Relaxed surfaces of SiLiRu2 (Fm-3m)

Miller indices refer to the conventional cell with roughly a = 5.8 Å. A slab's termination, or an adsorbate's site, needn't be the most stable one. Unless it was free, the lattice is the bulk crystal's, which may come from another functional.

A (100) slab (5 Li, 10 Ru and 5 Si atoms), relaxed in r2SCAN with the first 8 atoms held:
20
Lattice="4.0743 0 0 0 4.0743 0 0 0 27.3844" pbc="T T F"
Si 0 0 11.531
Li 2.037 2.037 11.531
Ru 2.037 0 12.972
Ru 0 2.037 12.972
Li 0 0 14.412
Si 2.037 2.037 14.412
Ru 2.037 0 15.853
Ru 0 2.037 15.853
Ru 1.718 0 7.273
Ru 0.326 2.037 7.289
Li 3.891 0 8.663
Si 2.18 2.037 8.759
Ru 1.985 0 10.067
Ru 0.065 2.037 10.08
Si 0.001 0 17.315
Li 2.034 2.037 17.261
Ru 2.038 0 18.728
Ru 4.072 2.037 18.728
Si 2.033 2.037 19.854
Li 0.007 0 20.533

A (110) slab (7 Li, 14 Ru and 7 Si atoms), relaxed in r2SCAN:
28
Lattice="4.0743 0 0 0 5.7619 0 0 0 26.6429" pbc="T T F"
Li 0 2.881 6.088
Si 0 0 7.277
Ru 2.037 1.544 7.315
Ru 2.037 4.218 7.315
Ru 0 1.494 9.19
Ru 0 4.268 9.19
Li 2.037 0 9.279
Si 2.037 2.881 9.367
Si 0 0 11.226
Ru 2.037 1.426 11.297
Li 0 2.881 11.279
Ru 2.037 4.336 11.297
Li 2.037 0 13.321
Ru 0 1.43 13.321
Si 2.037 2.881 13.321
Ru 0 4.332 13.321
Ru 2.037 1.426 15.346
Ru 2.037 4.336 15.346
Si 0 0 15.417
Li 0 2.881 15.364
Si 2.037 2.881 17.276
Li 2.037 0 17.364
Ru 0 1.494 17.453
Ru 0 4.268 17.453
Ru 2.037 1.544 19.328
Ru 2.037 4.218 19.328
Si 0 0 19.366
Li 0 2.881 20.555

A (210) slab (16 Li, 32 Ru and 16 Si atoms), relaxed in r2SCAN:
64
Lattice="5.7619 0 0 0 12.8841 0 0 0 24.7273" pbc="T T F"
Li 2.881 0.128 6.845
Li 2.881 8.325 7.3
Si 0 12.461 7.544
Li 0 2.421 7.764
Ru 1.281 4.755 8.087
Ru 4.481 4.755 8.087
Ru 1.572 10.762 8.078
Ru 4.19 10.762 8.078
Si 2.881 2.649 8.567
Si 0 8.933 8.571
Ru 1.454 0.662 9.04
Ru 4.308 0.662 9.04
Ru 1.366 6.977 9.068
Ru 4.396 6.977 9.068
Li 0 11.585 9.904
Si 2.881 11.785 9.892
Li 2.881 5.142 9.963
Si 0 5.169 10.082
Ru 1.385 3.21 10.343
Ru 4.377 3.21 10.343
Ru 1.595 9.645 10.394
Ru 4.167 9.645 10.394
Si 0 1.259 10.981
Li 2.881 1.309 10.983
Si 2.881 7.588 11.017
Li 0 7.726 10.973
Ru 1.438 12.272 11.804
Ru 4.324 12.272 11.804
Ru 1.446 5.785 11.863
Ru 4.316 5.785 11.863
Li 0 3.796 12.318
Si 2.881 3.817 12.347
Si 0 10.356 12.38
Li 2.881 10.377 12.409
Ru 1.443 1.9 12.923
Ru 4.319 1.9 12.923
Ru 1.435 8.388 12.864
Ru 4.327 8.388 12.864
Si 2.881 0.029 13.746
Si 0 6.585 13.71
Li 0 12.863 13.744
Li 2.881 6.446 13.755
Ru 1.286 4.528 14.334
Ru 4.476 4.528 14.334
Ru 1.496 10.962 14.384
Ru 4.266 10.962 14.384
Si 2.881 9.004 14.645
Si 0 2.387 14.835
Li 2.881 2.588 14.823
Li 0 9.031 14.764
Ru 1.427 0.626 15.688
Ru 4.335 0.626 15.688
Ru 1.515 7.196 15.659
Ru 4.247 7.196 15.659
Si 2.881 5.24 16.156
Si 0 11.523 16.16
Ru 1.309 3.411 16.649
Ru 4.453 3.411 16.649
Ru 1.6 9.417 16.641
Ru 4.162 9.417 16.641
Li 2.881 11.752 16.963
Si 2.881 1.712 17.183
Li 0 5.848 17.428
Li 0 1.16 17.882

A (311) slab (14 Li, 28 Ru and 14 Si atoms), relaxed in r2SCAN:
56
Lattice="7.0569 0 0 2.3523 7.8017 0 0 0 26.581" pbc="T T F"
Li 2.701 3.43 6.773
Ru 2.729 7.663 7.57
Li 5.603 2.123 8.018
Ru 7.332 4.209 8.009
Si 4.819 4.939 8.232
Li 7.048 6.822 8.163
Si 3.252 1.158 8.329
Ru 1.053 1.941 8.516
Ru 2.274 5.546 8.509
Ru 3.535 3.241 9.33
Ru 4.594 7.085 9.275
Si 6.951 0.028 9.915
Si 1.251 3.88 10.115
Ru 4.635 0.724 10.221
Ru 5.949 4.612 10.243
Li 2.305 1.445 10.714
Li 3.552 5.31 10.726
Ru 8.186 6.064 11.05
Ru 6.985 2.127 11.068
Si 4.704 2.85 11.54
Si 5.836 6.759 11.514
Ru 3.513 7.443 11.989
Ru 2.412 3.539 12.092
Li 5.836 0.364 12.377
Li 7.099 4.23 12.426
Ru 3.523 1.056 12.87
Ru 4.749 4.978 12.885
Si 1.176 1.773 13.291
Si 2.352 5.674 13.291
Ru 5.886 2.49 13.711
Ru 7.013 6.37 13.696
Li 3.573 3.182 14.204
Li 4.663 7.118 14.155
Ru 6.997 0.007 14.489
Ru 1.192 3.905 14.592
Si 4.705 0.696 15.041
Si 5.926 4.589 15.067
Ru 2.424 1.419 15.513
Ru 3.576 5.284 15.531
Li 7.104 2.101 15.867
Li 8.209 6.037 15.855
Ru 5.813 6.736 16.338
Ru 4.774 2.822 16.36
Si 3.453 7.468 16.466
Si 2.458 3.518 16.666
Ru 5.874 0.306 17.251
Ru 7.167 4.263 17.306
Ru 1.299 1.605 18.065
Ru 2.43 5.802 18.072
Si 6.158 2.388 18.252
Si 6.943 6.408 18.349
Li 4.714 4.526 18.418
Li 3.807 1.423 18.563
Ru 4.429 7.139 18.572
Ru 1.975 3.684 19.011
Li 6.708 0.117 19.808

A (111) slab (10 Li, 20 Ru and 10 Si atoms), relaxed in r2SCAN with the first 18 atoms held:
40
Lattice="4.0743 0 0 0 7.0569 0 0 0 31.0533" pbc="T T F"
Ru 2.037 1.176 12.2
Ru 0 4.705 12.2
Li 0 0 13.032
Li 2.037 3.528 13.032
Ru 0 2.352 13.863
Ru 2.037 5.881 13.863
Si 2.037 1.176 14.695
Si 0 4.705 14.695
Ru 0 0 15.527
Ru 2.037 3.528 15.527
Li 0 2.352 16.358
Li 2.037 5.881 16.358
Ru 2.037 1.176 17.19
Ru 0 4.705 17.19
Si 0 0 18.022
Si 2.037 3.528 18.022
Ru 0 2.352 18.853
Ru 2.037 5.881 18.853
Ru 0 4.7 7.324
Si 2.037 3.622 8.138
Si 0 6.976 8.27
Ru 0 2.374 8.756
Ru 2.037 5.873 8.883
Li 2.037 1.193 9.525
Li 0 4.713 9.748
Ru 0 0.041 10.616
Ru 2.037 3.507 10.562
Si 0 2.377 11.325
Si 2.037 5.868 11.36
Li 0 4.704 19.634
Li 2.037 1.173 19.772
Ru 2.037 3.58 20.679
Ru 0 6.993 20.686
Si 0 2.261 21.099
Si 2.037 5.965 21.389
Ru 0 4.487 22.117
Ru 2.037 1.442 22.396
Ru 0 2.375 23.392
Li 0 6.732 23.397
Li 2.037 4.181 23.843

A (331) slab (16 Li, 32 Ru and 16 Si atoms), relaxed in r2SCAN:
64
Lattice="4.0743 0 0 0 17.7595 0 0 0 24.995" pbc="T T F"
Li 0 3.01 7.047
Li 2.037 5.879 7.419
Li 0 14.59 7.354
Ru 2.037 1.091 7.614
Ru 0 10.164 7.616
Si 2.037 8.875 7.991
Si 0 17.622 8.003
Ru 0 7.396 8.322
Ru 2.037 16.149 8.392
Ru 0 4.936 8.964
Ru 2.037 13.735 8.951
Si 2.037 3.091 9.11
Si 0 12.142 9.183
Ru 0 1.843 9.449
Ru 2.037 10.83 9.429
Li 2.037 0.44 9.928
Li 0 9.394 9.865
Ru 2.037 7.903 10.172
Ru 0 16.729 10.221
Ru 2.037 5.152 10.533
Si 0 6.672 10.656
Si 2.037 15.474 10.726
Ru 0 14.073 10.765
Li 0 3.699 11.137
Li 2.037 12.61 11.165
Ru 2.037 2.366 11.501
Ru 0 11.252 11.511
Si 0 0.939 11.835
Si 2.037 9.838 11.794
Ru 0 8.5 12.154
Ru 2.037 17.357 12.23
Li 2.037 6.97 12.433
Li 0 15.93 12.562
Ru 0 5.543 12.765
Ru 2.037 14.401 12.841
Si 2.037 4.202 13.16
Si 0 13.063 13.201
Ru 0 2.775 13.494
Ru 2.037 11.648 13.484
Li 0 10.291 13.83
Li 2.037 1.442 13.858
Ru 2.037 8.828 14.23
Si 0 7.426 14.269
Si 2.037 16.228 14.339
Ru 0 17.749 14.463
Ru 2.037 6.171 14.774
Ru 0 14.997 14.823
Li 0 4.701 15.068
Li 2.037 13.506 15.13
Ru 2.037 3.298 15.546
Ru 0 12.07 15.566
Si 2.037 10.758 15.812
Si 0 2.05 15.885
Ru 2.037 0.205 16.031
Ru 0 9.165 16.044
Ru 0 6.752 16.603
Ru 2.037 15.504 16.673
Si 2.037 5.278 16.992
Si 0 14.025 17.004
Ru 0 4.05 17.381
Ru 2.037 12.736 17.379
Li 2.037 8.31 17.641
Li 0 17.021 17.576
Li 2.037 2.131 17.948
